Relaxed structures: amorphous In78Al13Mg9 oxide

A learned potential made each cell by melting and quenching, and DFT then relaxed it at 0 K.

A cell of the glass, with its volume free (Al5In31Mg4O58), relaxed in r2SCAN+rVV10:
98
Lattice="10.8299 0 0 0 10.8299 0 0 0 10.8299" pbc="T T T"
In 10.411 0.878 0.134
Mg 7.611 5.25 0.088
In 5.444 8.689 0.161
In 2.366 9.829 0.217
O 0.984 2.689 0.264
O 6.062 0.173 0.541
O 9.299 9.87 0.59
O 9.482 4.472 0.731
O 3.198 0.876 0.84
O 1.682 5.822 1.125
O 3.392 8.116 1.068
O 8.802 1.582 1.483
In 2.813 3.983 1.473
O 0.844 10.684 1.582
O 9.673 7.314 1.688
O 6.669 8.652 1.876
In 7.72 10.626 1.855
Mg 4.829 0.997 1.966
O 7.135 5.302 2.045
O 4.583 2.91 2.085
In 10.758 5.471 2.195
In 8.402 3.38 2.339
In 10.457 9.213 2.415
In 1.996 1.215 2.739
In 2.703 7.192 2.792
In 7.738 7.141 2.852
O 1.597 3.241 2.977
O 3.709 5.357 3.024
In 5.546 4.341 3.163
O 6.306 0.462 3.312
O 3.542 10.723 3.44
O 8.978 10.079 3.537
O 9.608 4.482 3.573
O 1.237 8.563 3.555
O 1.182 5.976 3.873
O 7.094 3.208 4.028
In 5.282 9.692 4.164
O 3.843 8.123 4.437
O 0.956 0.665 4.517
O 9.104 7.424 4.467
In 2.445 4.44 4.62
O 6.458 7.982 4.67
O 5.781 5.511 4.898
In 6.917 1.376 5.098
In 2.298 9.783 5.06
O 3.39 2.701 5.21
Mg 9.846 3.594 5.215
In 0.258 7.278 5.167
In 9.898 10.725 5.32
Al 4.869 6.942 5.363
O 8.946 1.773 5.493
Al 7.951 8.074 5.634
O 0.806 3.782 5.975
O 3.255 6.002 6.033
O 0.343 9.193 5.995
O 5.491 10.776 6.03
In 1.528 1.817 6.253
In 6.904 4.508 6.269
O 8.191 9.662 6.35
O 2.911 0.255 6.678
O 6.343 2.572 6.725
In 4.376 1.936 6.846
O 7.944 6.788 6.848
O 8.879 4.096 6.922
O 0.467 6.431 7.032
O 4.954 7.728 7.029
O 10.74 0.772 7.206
O 2.521 8.671 7.32
Al 3.286 7.123 7.421
In 9.111 2.067 7.686
In 1.696 4.753 7.757
In 4.477 9.891 7.791
O 2.54 2.836 7.921
O 5.837 5.209 7.89
In 9.556 5.836 7.947
In 0.754 9.63 8.093
Al 8.04 9.877 8.122
In 6.576 7.084 8.449
O 7.748 0.729 8.497
O 9.564 9.159 8.637
O 4.605 1.149 8.818
O 3.034 6.111 8.832
O 6.63 9.111 8.885
O 0.159 4.823 9.165
O 1.275 0.214 9.615
O 9.624 2.367 9.64
O 8.497 6.521 9.628
In 4.943 4.773 9.65
O 3.928 9.205 9.666
In 2.673 1.868 9.822
In 6.404 1.581 9.861
O 0.964 8.311 10.134
O 6.62 3.594 10.307
Al 10.534 3.671 10.379
O 3.384 3.783 10.36
O 5.836 6.574 10.415
In 9.721 8.062 10.421
Mg 2.31 6.938 10.472

A cell of the glass, with its volume free (Al6In32Mg3O60), relaxed in r2SCAN+rVV10:
101
Lattice="10.901 0 0 0 10.901 0 0 0 10.901" pbc="T T T"
In 10.323 10.052 0.137
In 9.061 2.204 0.224
In 4.542 0.788 0.336
In 6.839 4.866 0.38
O 10.73 6.304 0.446
O 4.878 5.834 0.478
Al 1.521 7.12 0.51
In 1.467 1.521 0.597
O 0.999 8.868 0.91
O 8.703 9.053 0.915
O 5.661 3.22 1.025
In 3.625 4.109 1.039
O 5.533 8.623 0.968
O 2.806 10.696 1.135
O 1.441 3.437 1.349
O 8.539 3.874 1.4
O 7.866 6.548 1.488
In 7.098 10.211 1.474
O 10.741 0.675 1.588
Al 4.661 7.208 1.61
O 2.911 7.426 1.661
O 8.223 1.165 1.979
O 5.408 0.66 2.225
In 9.61 5.508 2.172
In 6.616 2.42 2.719
In 2.163 9.228 2.65
Al 9.759 1.125 2.96
O 3.447 3.782 3.114
O 0.576 5.64 3.092
O 5.342 6.657 3.147
In 1.287 3.699 3.395
In 7.252 7.401 3.397
O 6.851 9.478 3.399
O 10.188 2.721 3.6
In 5.033 10.491 4.016
O 6.448 3.955 4.127
O 8.779 6.089 4.083
O 0.806 8.454 4.055
O 3.606 9.076 4.083
In 4.523 5.07 4.324
O 9.684 0.107 4.397
Al 1.122 6.732 4.356
O 6.833 1.153 4.507
O 1.401 0.821 4.688
O 2.796 6.304 4.687
In 7.899 10.326 5.152
In 8.074 4.526 5.324
O 7.769 8.282 5.449
O 4.296 0.752 5.532
O 1.394 3.397 5.463
Mg 2.757 1.954 5.643
In 10.593 1.981 5.592
In 0.685 10.005 5.589
O 0.253 6.399 5.838
Mg 9.392 7.201 5.796
In 3.59 7.745 5.957
In 5.89 2.001 6.126
O 4.242 3.51 6.161
O 5.259 6.123 6.151
O 9.596 3.627 6.502
O 5.137 9.108 6.508
O 10.251 8.762 6.705
O 8.136 6.073 6.853
O 2.2 9.138 6.899
O 6.821 3.729 6.979
In 0.98 4.816 6.953
O 7.701 0.279 7.086
Al 5.283 4.634 7.105
O 10.644 0.58 7.157
In 6.643 7.612 7.159
In 3.841 10.538 7.439
O 2.516 1.25 7.539
O 2.414 6.381 7.567
In 0.826 7.754 8.027
O 5.244 1.405 8.128
In 9.246 10.008 8.085
In 8.633 4.572 8.275
In 3.572 2.762 8.526
O 1.609 3.529 8.489
Mg 0.799 1.462 8.557
O 10.583 5.551 8.576
O 4.672 4.521 8.737
O 5.16 7.42 8.687
O 7.589 8.704 8.808
In 7.182 1.226 8.898
In 3.626 6.274 9.327
O 10.289 8.596 9.408
O 7.853 3.055 9.607
O 3.867 10.139 9.635
O 7.769 5.821 9.715
O 9.021 0.426 9.819
In 5.727 9.001 9.822
O 1.147 0.012 9.935
O 2.179 7.952 9.857
O 10.859 2.517 10.178
In 0.596 4.499 10.187
O 6.362 0.09 10.512
In 8.831 7.407 10.46
Al 2.311 9.663 10.496
O 3.327 2.34 10.624
O 2.316 5.503 10.79

A cell of the glass, with its volume free (Al5In31Mg4O58), relaxed in r2SCAN+rVV10:
98
Lattice="10.8015 0 0 0 10.8015 0 0 0 10.8015" pbc="T T T"
O 6.668 7.036 0.083
O 8.879 1.589 0.219
O 7.205 9.725 0.169
O 5.653 4.449 0.325
In 7.471 3.242 0.441
O 3.703 8.308 0.628
O 6.275 1.585 0.96
In 8.494 6.114 0.969
In 5.681 8.628 1.016
In 2.601 10.374 1.456
In 10.482 2.272 1.561
O 2.573 5.795 1.597
O 1.323 8.684 1.559
O 9.682 9.899 1.566
O 3.788 2.546 1.667
In 7.985 0.213 1.769
O 8.978 4.014 1.813
In 4.251 4.601 1.774
O 4.695 10.698 1.96
O 1.218 0.9 2.26
O 10.004 6.9 2.291
Al 5.185 1.657 2.454
In 2.988 7.63 2.585
O 0.821 3.54 2.741
In 0.71 5.517 2.785
Mg 10.646 8.839 2.754
O 7.623 6.022 2.99
O 5.137 7.791 2.971
O 9.082 1.58 3.091
O 6.324 2.842 3.209
O 7.053 10.082 3.415
In 2.253 2.257 3.512
In 8.191 3.708 3.748
O 2.916 9.491 3.724
O 4.381 4.816 3.897
Al 8.941 6.867 3.899
In 4.985 9.803 3.875
O 4.196 1.511 4.093
O 1.85 6.714 4.153
In 5.962 6.282 4.33
O 9.77 8.455 4.387
O 10.061 5.705 4.668
In 10.047 1.193 4.852
O 1.284 1.118 5.131
In 5.312 3.143 5.08
O 1.836 3.686 5.231
O 7.638 7.333 5.218
In 7.838 9.413 5.244
O 6.996 4.584 5.415
Mg 2.377 10.329 5.384
O 9.321 3.023 5.491
In 3 5.449 5.601
In 0.471 7.482 5.642
O 5.695 9.501 5.806
O 4.607 6.741 5.889
O 9.157 10.678 6.12
O 6.506 1.886 6.206
In 0.004 4.344 6.207
O 1.343 9.16 6.469
O 3.963 3.744 6.748
In 2.258 2.187 6.828
O 3.465 0.429 6.895
O 1.291 5.987 6.87
Mg 8.211 6.432 6.866
In 5.577 0.341 7.178
In 7.733 3.384 7.195
O 9.744 7.733 7.239
In 5.415 7.912 7.404
In 10.4 9.749 7.512
O 9.317 4.99 7.564
O 0.95 0.624 7.995
O 0.888 3.313 7.964
O 6.939 9.599 8.104
O 6.945 6.804 8.287
O 8.562 1.911 8.35
Al 4.487 4.246 8.373
O 6.213 4.118 8.479
In 2.5 10.068 8.539
O 3.898 8.585 8.558
In 10.619 6.407 8.685
O 5.669 1.202 9.057
O 4.479 5.888 9.073
In 10.397 1.695 9.183
O 1.203 8.436 9.308
O 3.321 3.319 9.376
O 9.627 10.29 9.361
In 7.583 0.391 9.455
Al 1.619 3.843 9.526
Mg 7.685 8.233 9.517
O 1.424 5.576 9.734
Al 6.364 5.595 9.664
In 2.936 7.129 9.845
O 8.043 4.896 10.151
O 9.423 7.361 10.19
O 2.88 0.32 10.33
In 4.348 1.785 10.492
O 0.641 2.833 10.566
In 10.603 9 10.777

A cell of the glass, with its volume free (Al5In33Mg4O61), relaxed in r2SCAN+rVV10:
103
Lattice="11.1138 0 0 0 11.1138 0 0 0 11.1138" pbc="T T T"
O 8.5 0.479 0.104
O 8.983 8.583 0.074
In 5.371 5.603 0.425
Al 7.919 9.96 0.392
In 10.985 9.059 0.476
O 3.335 6.322 0.56
Al 9.985 1.253 0.728
O 10.967 6.955 0.725
O 1.968 8.821 0.727
In 2.407 2.826 0.936
Mg 8.824 6.744 0.866
In 3.336 10.335 1.214
O 6.879 6.625 1.345
In 10.541 4.219 1.449
O 9.011 2.623 1.467
O 6.555 3.787 1.645
O 0.375 2.268 1.653
O 10.546 10.826 1.672
In 1.668 6.905 1.831
O 7.578 9.817 2.137
O 4.688 9.244 2.355
O 0.976 5.096 2.538
O 9.207 5.555 2.486
O 2.489 0.245 2.728
O 3.062 3.205 2.863
O 5.698 0.744 2.974
In 7.302 2.204 2.975
Al 6.075 10.12 3.018
In 7.12 5.45 3.075
In 0.612 0.97 3.212
In 9.344 10.019 3.419
O 10.443 8.015 3.514
O 2.304 7.754 3.622
In 3.777 1.435 3.776
O 5.145 5.93 3.764
O 8.632 0.893 3.935
Al 9.766 6.402 3.912
In 4.386 7.876 3.928
In 1.49 4.105 4.219
O 7.107 3.795 4.464
O 8.151 6.685 4.641
O 6.015 9.243 4.561
O 0.076 10.659 4.554
O 1.361 2.134 4.869
O 10.729 5.292 4.897
In 0.837 8.59 4.867
O 4.801 2.485 5.168
In 4.954 4.472 5.18
O 8.859 9.593 5.416
O 3.427 0.13 5.58
O 2.798 4.606 5.829
In 7.367 8.255 5.752
O 4.188 7.669 5.991
Mg 1.36 0.478 6.054
In 8.837 0.486 6.067
O 9.562 2.447 6.42
In 7.733 3.473 6.493
O 0.987 7.038 6.523
In 5.064 1.045 6.599
O 1.358 9.653 6.564
O 7.041 1.468 6.901
In 10.361 5.809 6.87
In 3.532 9.566 6.869
In 2.95 6.367 7.082
O 5.785 4.535 7.163
In 2.117 3.294 7.429
O 8.46 5.203 7.405
O 0.928 1.608 7.707
O 7.253 8.019 7.802
O 5.257 10.402 7.823
O 3.817 2.117 7.993
O 9.096 10.865 8.024
O 0.234 4.399 8.148
In 0.893 8.411 8.239
O 3.042 8.095 8.273
In 10.237 2.57 8.401
In 6.789 6.058 8.369
O 10.146 7.312 8.518
O 3.169 4.819 8.563
O 2.641 10.625 8.617
Mg 8.943 9.028 8.933
In 4.982 3.497 9.04
Mg 5.848 8.898 9.045
In 7.602 0.727 9.125
O 8.326 2.721 9.147
In 1.109 0.429 9.529
In 4.249 0.412 9.54
O 0.031 9.713 9.625
O 1.668 6.644 9.696
O 5.295 7.062 9.687
O 5.846 1.694 9.863
O 6.468 4.689 9.941
In 10.908 5.802 9.904
O 7.212 9.866 9.9
O 10.786 1.661 10.288
Al 2.603 5.173 10.299
In 3.375 7.986 10.314
O 4.499 9.725 10.648
O 3.893 3.967 10.877
O 9.305 5.002 10.941
O 2.719 0.975 11.038
In 7.784 3.441 11.019
O 1.192 4.289 10.964

A cell of the glass, with its volume free (Al6In32Mg3O60), relaxed in r2SCAN+rVV10:
101
Lattice="10.8772 0 0 0 10.8772 0 0 0 10.8772" pbc="T T T"
O 0.403 5.101 0.219
O 4.922 6.591 0.24
Mg 5.221 0.031 0.3
O 5.934 3.833 0.285
O 1.888 7.839 0.255
O 9.2 2.072 0.74
Al 10.049 3.808 0.83
In 7.124 2.205 0.856
In 2.196 1.549 0.989
O 9.977 7.453 1.146
Al 6.109 7.705 1.227
O 6.535 9.492 1.185
In 4.104 4.863 1.374
O 8.856 5.143 1.491
In 0.999 6.467 1.587
In 3.048 9.045 1.554
O 5.678 1.069 1.873
In 10.426 9.382 1.942
O 3.263 3.043 2.195
O 3.146 0.137 2.284
O 0.322 0.447 2.334
O 4.757 8.252 2.405
O 10.725 3.472 2.542
O 7.089 6.914 2.517
In 7.153 4.771 2.747
O 2.61 5.744 2.701
Al 9.067 6.776 2.745
In 9.649 1.722 2.906
O 7.638 2.793 2.928
O 1.404 8.716 2.91
Mg 4.258 1.632 3.131
O 5.156 5.01 3.227
In 6.195 10.337 3.151
O 9.15 8.509 3.282
O 10.771 6.3 3.382
O 8.173 0.268 3.555
In 1.649 0.021 3.919
In 5.293 7.08 4.051
In 2.872 4.008 4.19
O 8.525 5.529 4.226
In 1.562 7.117 4.449
In 10.362 4.408 4.462
O 5.458 1.092 4.649
O 2.733 1.835 4.558
O 6.314 9.023 4.722
In 7.419 1.949 4.898
In 8.66 9.587 4.914
O 9.693 2.382 5.005
O 3.49 7.071 5.169
O 1.343 4.983 5.327
O 2.812 9.889 5.27
O 10.761 10.458 5.25
O 4.114 4.096 5.911
O 6.004 6.498 5.972
In 3.867 0.718 6.095
O 7.065 3.643 6.082
O 0.508 7.67 6.237
O 8.289 7.988 6.168
In 7.936 5.706 6.277
O 8.009 0.463 6.37
In 10.105 0.99 6.642
Al 5.504 3.575 6.814
In 6.14 8.548 6.836
In 1.362 9.563 6.764
O 9.76 4.763 6.854
In 4.054 6.02 6.87
O 2.199 0.706 7.425
In 0.752 5.917 7.381
O 4.997 10.282 7.434
O 5.227 2.062 7.697
In 9.325 8.328 7.857
In 6.698 0.519 8.019
O 10.502 10.126 8.08
O 5.381 4.616 8.276
O 2.597 6.082 8.322
O 5.039 7.439 8.289
O 9.694 2.013 8.366
Al 9.886 3.776 8.367
O 8.031 6.347 8.355
O 7.525 9.398 8.418
O 0.751 4.084 8.476
O 2.183 8.915 8.559
O 10.599 7.28 9.08
In 3.078 10.742 9.11
In 6.268 6.15 9.43
In 4.664 3.109 9.598
In 3.401 7.558 9.628
Mg 0.639 8.968 9.84
O 9.208 4.182 9.937
O 6.846 0.702 10.118
In 10.444 0.979 10.068
Al 1.439 4.123 10.061
O 3.884 1.367 10.394
O 3.124 4.251 10.438
In 9.238 6.253 10.396
In 7.805 9.545 10.463
O 1.397 10.84 10.527
O 4.101 9.45 10.563
O 7.388 7.431 10.743
O 0.741 2.644 10.821
O 9.78 9.967 10.837

A cell of the glass, with its volume free (Al5In31Mg4O58), relaxed in r2SCAN+rVV10:
98
Lattice="10.8497 0 0 0 10.8497 0 0 0 10.8497" pbc="T T T"
O 4.541 1.325 0.088
O 10.658 9.443 0.072
O 7.736 7.266 0.343
O 5.268 5.764 0.391
O 2.33 3.552 0.525
O 1.803 7.356 0.684
In 9.961 0.418 0.763
In 9.353 6.044 0.854
O 4.074 9.029 0.919
In 1.802 9.624 0.932
O 1.132 1.007 1.005
O 6.931 2.578 1.208
In 7.374 9.14 1.165
O 0.259 5.007 1.381
Al 5.501 1.574 1.521
O 9.516 2.309 1.579
In 0.581 2.966 2.016
O 6.165 0.022 2.08
O 8.188 4.829 2.143
In 6.417 5.942 2.191
In 3.505 3.958 2.252
O 8.809 10.183 2.26
Al 8.176 3.085 2.416
In 1.131 6.944 2.658
O 9.81 7.179 2.704
O 6.346 7.982 2.652
O 4.721 2.416 2.786
O 0.949 9.202 2.833
In 4.725 9.436 2.917
O 4.917 5.119 3.273
O 2.332 5.4 3.336
O 2.049 2.751 3.431
O 3.52 0.091 3.681
O 3.205 8.076 3.68
In 7.492 0.366 3.82
In 9.88 9.12 3.831
O 10.179 3.737 3.93
O 7.752 2.41 3.979
In 9.255 5.696 4.243
Mg 3.788 1.897 4.45
O 7.239 5.922 4.403
In 3.857 6.336 4.541
O 6.203 9.748 4.547
Mg 6.794 7.87 4.645
In 2.186 9.799 4.624
O 9.395 0.241 4.791
O 0.357 6.111 4.843
In 1.303 4.146 4.869
O 8.634 8.109 5.286
In 9.309 2.569 5.504
O 0.451 9.111 5.515
O 5.27 1.448 5.793
O 2.959 3.247 5.945
O 5.336 7.039 5.919
O 1.71 0.57 6.246
In 6.674 5.346 6.339
O 8.596 4.411 6.436
O 2.723 6.106 6.397
In 0.92 7.296 6.42
O 3.523 9.209 6.371
In 5.377 10.286 6.362
Mg 10.441 10.704 6.439
O 0.395 3.109 6.583
Al 1.886 2.209 7.041
Al 8.486 8.24 7.077
O 9.373 1.398 7.267
O 7.11 9.495 7.251
O 10.008 7.08 7.442
In 3.899 7.475 7.521
O 5.317 4.474 7.608
Mg 3.325 4.573 7.636
In 5.093 2.306 7.668
O 7.548 6.761 7.817
O 9.568 9.532 7.933
In 2.434 10.328 7.922
O 4.51 0.158 8.182
O 1.714 8.328 8.157
In 9.356 5.259 8.259
O 3.107 2.716 8.405
In 7.985 0.087 8.514
Al 10.393 2.145 8.545
O 1.077 1.303 8.593
O 6.831 1.871 8.667
O 10.614 3.787 9.18
O 2.852 5.787 9.206
In 10.745 8.316 9.236
O 4.933 7.897 9.256
In 6.553 6.421 9.647
O 9.291 1.37 9.83
O 7.994 4.825 9.879
O 10.402 6.392 9.923
O 2.652 10.374 9.997
In 4.874 10.216 10.113
In 7.758 2.826 10.208
O 6.983 10.127 10.246
In 2.536 1.714 10.294
In 1.21 5.076 10.307
In 3.7 7.063 10.808
